Relaxed surfaces of ZnSbNi (F-43m)

Miller indices refer to the conventional cell with roughly a = 5.9 Å. A slab's termination, or an adsorbate's site, needn't be the most stable one. Unless it was free, the lattice is the bulk crystal's, which may come from another functional.

A (111) slab with CO2H added as an adsorbate (CHNi9O2Sb9Zn9), relaxed in RPBE with the first 18 atoms held:
31
Lattice="0 7.3678 0 -6.3807 3.6839 0 0 0 22.9631" pbc="T T F"
Sb -4.254 2.456 5.934
Sb 0 2.456 5.934
Sb -2.127 6.14 5.934
Ni -2.127 1.228 6.766
Ni -4.254 4.912 6.766
Ni 0 4.912 6.766
Zn 0 0 7.534
Zn -2.127 3.684 7.534
Zn -4.254 7.368 7.534
Sb -2.127 1.228 9.363
Sb -4.254 4.912 9.363
Sb 0 4.912 9.363
Ni 0 0 10.232
Ni -2.127 3.684 10.232
Ni -4.254 7.368 10.232
Zn -4.254 2.456 11.1
Zn 0 2.456 11.1
Zn -2.127 6.14 11.1
Sb -2.097 3.749 12.89
Sb -0.042 7.309 12.89
Sb -4.23 7.354 12.863
Ni -4.24 2.46 13.591
Ni -6.378 6.126 13.591
Ni -2.173 6.167 13.985
Zn -2.123 1.275 14.311
Zn -4.293 4.885 14.311
Zn -6.249 8.52 14.477
C -1.805 5.954 15.866
O -0.76 5.351 16.28
O -2.623 6.426 16.853
H -2.203 6.184 17.711

A (111) slab with CO2H added as an adsorbate (CHNi9O2Sb9Zn9), relaxed in RPBE with the first 18 atoms held:
31
Lattice="0 7.3678 0 -6.3807 3.6839 0 0 0 22.9631" pbc="T T F"
Sb -4.254 2.456 5.934
Sb 0 2.456 5.934
Sb -2.127 6.14 5.934
Ni -2.127 1.228 6.766
Ni -4.254 4.912 6.766
Ni 0 4.912 6.766
Zn 0 0 7.534
Zn -2.127 3.684 7.534
Zn -4.254 7.368 7.534
Sb -2.127 1.228 9.363
Sb -4.254 4.912 9.363
Sb 0 4.912 9.363
Ni 0 0 10.232
Ni -2.127 3.684 10.232
Ni -4.254 7.368 10.232
Zn -4.254 2.456 11.1
Zn 0 2.456 11.1
Zn -2.127 6.14 11.1
Sb -2.121 3.682 12.9
Sb -6.342 3.754 12.881
Sb -4.294 7.302 12.88
Ni -2.105 6.153 13.589
Ni -4.253 9.801 13.589
Ni -0.012 2.464 13.867
Zn -2.182 8.562 14.243
Zn -6.378 8.664 14.242
Zn -4.177 4.869 14.468
O -0.098 2.529 15.973
O -4.543 5.094 16.446
C -5.612 5.717 16.756
H -5.802 5.836 17.841

A (111) slab with CO2H added as an adsorbate (CHNi9O2Sb9Zn9), relaxed in RPBE with the first 18 atoms held:
31
Lattice="0 7.3678 0 -6.3807 3.6839 0 0 0 22.9631" pbc="T T F"
Sb -4.254 2.456 5.934
Sb 0 2.456 5.934
Sb -2.127 6.14 5.934
Ni -2.127 1.228 6.766
Ni -4.254 4.912 6.766
Ni 0 4.912 6.766
Zn 0 0 7.534
Zn -2.127 3.684 7.534
Zn -4.254 7.368 7.534
Sb -2.127 1.228 9.363
Sb -4.254 4.912 9.363
Sb 0 4.912 9.363
Ni 0 0 10.232
Ni -2.127 3.684 10.232
Ni -4.254 7.368 10.232
Zn -4.254 2.456 11.1
Zn 0 2.456 11.1
Zn -2.127 6.14 11.1
Sb -6.359 3.672 12.87
Sb -2.101 3.726 12.954
Sb -4.278 7.325 12.954
Ni -4.208 2.429 13.542
Ni -0.004 2.461 13.639
Ni -2.134 6.141 13.639
Zn -2.106 1.216 14.247
Zn -4.304 4.818 14.505
Zn -6.325 8.686 14.505
O -4.665 4.028 16.387
O -5.82 9.394 16.387
C -5.281 3.049 16.915
H -5.351 3.089 18.024
